Relaxed surfaces of PbLa3Sb4S8Se4 (P1)

Miller indices refer to the conventional cell with roughly a = 12.1 Å, b = 4.0 Å, c = 10.7 Å, alpha = 90.1°, beta = 90.6°, gamma = 90.0°. A slab's termination, or an adsorbate's site, needn't be the most stable one. Unless it was free, the lattice is the bulk crystal's, which may come from another functional.

A (100) slab (3 La, 1 Pb, 8 S, 4 Sb and 4 Se atoms), relaxed in RPBE with the first 10 atoms held:
20
Lattice="4.0963 0 0 0.2565 10.916 0 0 0 27.3333" pbc="T T F"
Se 3.992 3.978 11.148
Sb 3.851 8.708 11.402
S 2.276 10.443 12.546
La 1.999 5.337 13.162
S 4.06 7.434 13.512
S 2.007 2.183 14.356
La 4.008 0.015 14.749
S 3.969 4.975 15.352
Sb 2.322 3.417 16.488
S 2.21 9.637 16.453
Se 1.912 3.034 7.772
Pb 3.941 4.961 8.508
Se 3.947 0.118 9.108
Sb 1.905 1.664 10.072
Se 1.982 7.063 10.411
S 3.982 1.674 17.589
Sb 4.194 7.43 18.083
La 2.168 10.905 18.774
S 2.166 6.141 19.008
S 4.203 9.275 19.871

A (100) slab (3 La, 1 Pb, 8 S, 4 Sb and 4 Se atoms), relaxed in RPBE with the first 13 atoms held:
20
Lattice="4.0963 0 0 0.2565 10.916 0 0 0 27.3333" pbc="T T F"
Se 1.912 3.034 6.522
Pb 3.941 4.961 7.258
Se 3.947 0.118 7.858
Sb 1.905 1.664 8.822
Se 1.982 7.063 9.161
Se 3.992 3.978 9.898
Sb 3.851 8.708 10.152
S 2.276 10.443 11.296
La 1.999 5.337 11.912
S 4.06 7.434 12.262
S 2.007 2.183 13.106
La 4.008 0.015 13.499
S 3.969 4.975 14.102
S 2.197 9.513 15.044
Sb 2.277 3.449 15.212
S 3.955 1.622 16.28
Sb 4.174 7.342 16.725
La 2.147 10.8 17.383
S 2.149 6.059 17.665
S 4.182 9.189 18.508

A (100) slab with H added as an adsorbate (1 H, 6 La, 2 Pb, 16 S, 8 Sb and 8 Se atoms), relaxed in RPBE with the first 26 atoms held:
41
Lattice="8.1926 0 0 0.2565 10.916 0 0 0 27.3333" pbc="T T F"
Se 1.912 3.034 6.522
Se 6.008 3.034 6.522
Pb 3.941 4.961 7.258
Pb 8.037 4.961 7.258
Se 3.947 0.118 7.858
Se 8.043 0.118 7.858
Sb 1.905 1.664 8.822
Sb 6.001 1.664 8.822
Se 1.982 7.063 9.161
Se 6.078 7.063 9.161
Se 3.992 3.978 9.898
Se 8.088 3.978 9.898
Sb 3.851 8.708 10.152
Sb 7.947 8.708 10.152
S 2.276 10.443 11.296
S 6.372 10.443 11.296
La 1.999 5.337 11.912
La 6.095 5.337 11.912
S 4.06 7.434 12.262
S 8.157 7.434 12.262
S 2.007 2.183 13.106
S 6.103 2.183 13.106
La 4.008 0.015 13.499
La 8.104 0.015 13.499
S 3.969 4.975 14.102
S 8.066 4.975 14.102
S 2.188 9.505 15.067
Sb 2.293 3.445 15.162
Sb 6.368 3.468 15.182
S 6.374 9.274 15.261
S 3.992 1.546 16.28
S 7.998 1.569 16.325
Sb 7.972 7.607 16.513
Sb 4.183 7.386 16.719
La 2.141 10.839 17.357
La 6.24 10.843 17.514
S 6.219 6.19 17.589
S 2.436 5.936 17.941
S 4.146 9.178 18.543
S 8.266 9.174 18.511
H 2.471 6.725 19.041

A (100) slab with OH added as an adsorbate (1 H, 6 La, 1 O, 2 Pb, 16 S, 8 Sb and 8 Se atoms), relaxed in RPBE with the first 26 atoms held:
42
Lattice="8.1926 0 0 0.2565 10.916 0 0 0 27.3333" pbc="T T F"
Se 1.912 3.034 6.522
Se 6.008 3.034 6.522
Pb 3.941 4.961 7.258
Pb 8.037 4.961 7.258
Se 3.947 0.118 7.858
Se 8.043 0.118 7.858
Sb 1.905 1.664 8.822
Sb 6.001 1.664 8.822
Se 1.982 7.063 9.161
Se 6.078 7.063 9.161
Se 3.992 3.978 9.898
Se 8.088 3.978 9.898
Sb 3.851 8.708 10.152
Sb 7.947 8.708 10.152
S 2.276 10.443 11.296
S 6.372 10.443 11.296
La 1.999 5.337 11.912
La 6.095 5.337 11.912
S 4.06 7.434 12.262
S 8.157 7.434 12.262
S 2.007 2.183 13.106
S 6.103 2.183 13.106
La 4.008 0.015 13.499
La 8.104 0.015 13.499
S 3.969 4.975 14.102
S 8.066 4.975 14.102
S 2.213 9.634 15.131
S 6.283 9.626 15.135
Sb 2.28 3.444 15.224
Sb 6.407 3.405 15.262
S 4.011 1.661 15.994
S 8.033 1.644 16.347
Sb 4.174 7.351 16.462
Sb 8.276 7.529 16.588
S 2.116 6.076 17.388
S 6.29 6.085 17.402
La 2.074 0.008 17.634
La 6.125 10.903 17.649
S 4.194 8.888 18.364
S 8.316 9.226 18.49
O 3.964 0.841 18.985
H 3.97 1.801 19.146

A (100) slab with OH added as an adsorbate (1 H, 6 La, 1 O, 2 Pb, 16 S, 8 Sb and 8 Se atoms), relaxed in RPBE with the first 26 atoms held:
42
Lattice="8.1926 0 0 0.2565 10.916 0 0 0 27.3333" pbc="T T F"
Se 1.912 3.034 6.522
Se 6.008 3.034 6.522
Pb 3.941 4.961 7.258
Pb 8.037 4.961 7.258
Se 3.947 0.118 7.858
Se 8.043 0.118 7.858
Sb 1.905 1.664 8.822
Sb 6.001 1.664 8.822
Se 1.982 7.063 9.161
Se 6.078 7.063 9.161
Se 3.992 3.978 9.898
Se 8.088 3.978 9.898
Sb 3.851 8.708 10.152
Sb 7.947 8.708 10.152
S 2.276 10.443 11.296
S 6.372 10.443 11.296
La 1.999 5.337 11.912
La 6.095 5.337 11.912
S 4.06 7.434 12.262
S 8.157 7.434 12.262
S 2.007 2.183 13.106
S 6.103 2.183 13.106
La 4.008 0.015 13.499
La 8.104 0.015 13.499
S 3.969 4.975 14.102
S 8.066 4.975 14.102
S 6.29 9.5 15.029
S 2.207 9.654 15.098
Sb 2.309 3.419 15.233
Sb 6.379 3.419 15.249
S 4.038 1.644 16.164
S 8.018 1.612 16.172
Sb 4.141 7.464 16.603
Sb 8.299 7.453 16.602
La 6.253 10.805 17.385
S 2.148 6.117 17.519
S 6.25 6.117 17.454
La 1.917 0.104 17.78
S 4.245 9.119 18.477
S 8.246 9.138 18.467
O 1.988 1.447 19.434
H 2.01 2.173 20.074
